Relaxed crystal structures

RbAlS3 (Cc), relaxed in HSE06:
{"group": "Cc", "cell": {"a": 8.191, "b": 12.215, "c": 6.466, "beta": 116.78}, "sites": [["Rb", "4a", 0, 0.1617, 0], ["Al", "4a", 0.0209, 0.4758, 0.5973], ["S", "4a", 0.188, 0.4281, 0.9676], ["S", "4a", 0.2707, 0.0722, 0.563], ["S", "4a", 0.3959, 0.1698, 0.8607]]}
